Relaxed structures: Im-3m Ta(111) on P-3m1 SrMg2Bi2(0001)

1 cell of Ta(111) on 1 of SrMg2Bi2(0001), with [01-1] along [11-20]; the film is strained by +2.9% and +2.9% in the plane and −2.7% along its normal. The learned potential PET-MAD placed the film on the substrate, for up to three pairs of terminations. DFT then relaxed up to 6 Å on each side of the interface, with the rest of the substrate held and the rest of the film rigid, and the same atoms of each slab alone.

The interface (6 Bi, 6 Mg, 3 Sr and 13 Ta atoms), relaxed in r2SCAN+rVV10:
28
Lattice="4.7958 0 0 -2.3979 4.1533 0 0 0 48" pbc="T T F"
Mg 2.395 1.388 7.285
Bi 0 2.771 7.857
Sr 0.004 0.002 9.986
Bi 2.398 1.384 12.015
Mg 0 2.769 12.976
Mg 2.398 1.384 14.966
Bi 0 2.769 15.927
Sr 0 0 17.94
Bi 2.398 1.384 19.954
Mg 0 2.769 20.915
Mg 2.398 1.384 22.905
Bi 0 2.769 23.866
Sr 4.788 0.003 25.849
Bi 2.379 1.391 27.847
Mg -0.028 2.778 28.926
Ta 4.763 0.011 30.065
Ta 2.389 1.381 30.858
Ta 0.009 2.755 31.741
Ta 2.399 4.142 32.664
Ta 2.383 1.381 33.64
Ta -0.036 2.776 34.562
Ta 4.739 0.019 35.428
Ta 2.341 1.405 36.379
Ta -0.056 2.792 37.298
Ta 4.74 0.025 38.177
Ta 2.347 1.413 39.282
Ta -0.053 2.796 39.981
Ta 4.74 0.028 40.703

The slab of P-3m1 SrMg2Bi2(0001) alone (6 Bi, 6 Mg and 3 Sr atoms), relaxed in r2SCAN+rVV10:
15
Lattice="4.7958 0 0 -2.3979 4.1533 0 0 0 34.56" pbc="T T F"
Mg 2.395 1.388 6.629
Bi 0 2.771 7.2
Sr 0.004 0.002 9.329
Bi 2.398 1.384 11.359
Mg 0 2.769 12.319
Mg 2.398 1.384 14.309
Bi 0 2.769 15.27
Sr 0 0 17.284
Bi 2.398 1.384 19.298
Mg 0 2.769 20.259
Mg 2.398 1.384 22.248
Bi 0 2.769 23.209
Sr 2.398 4.152 25.223
Bi 2.395 1.383 27.369
Mg -0.002 2.767 27.965

The strained slab of Im-3m Ta(111) alone (13 Ta atoms), relaxed in r2SCAN+rVV10:
13
Lattice="4.7958 0 0 -2.3979 4.1533 0 0 0 24" pbc="T T F"
Ta 2.384 4.141 6.81
Ta 2.386 1.37 7.511
Ta -0.013 2.755 8.216
Ta 2.377 4.145 9.318
Ta 2.369 1.38 10.221
Ta -0.036 2.768 11.088
Ta 4.744 0.008 11.992
Ta 2.346 1.394 12.943
Ta -0.051 2.78 13.862
Ta 4.745 0.013 14.741
Ta 2.353 1.402 15.845
Ta -0.047 2.785 16.545
Ta 4.745 0.017 17.267
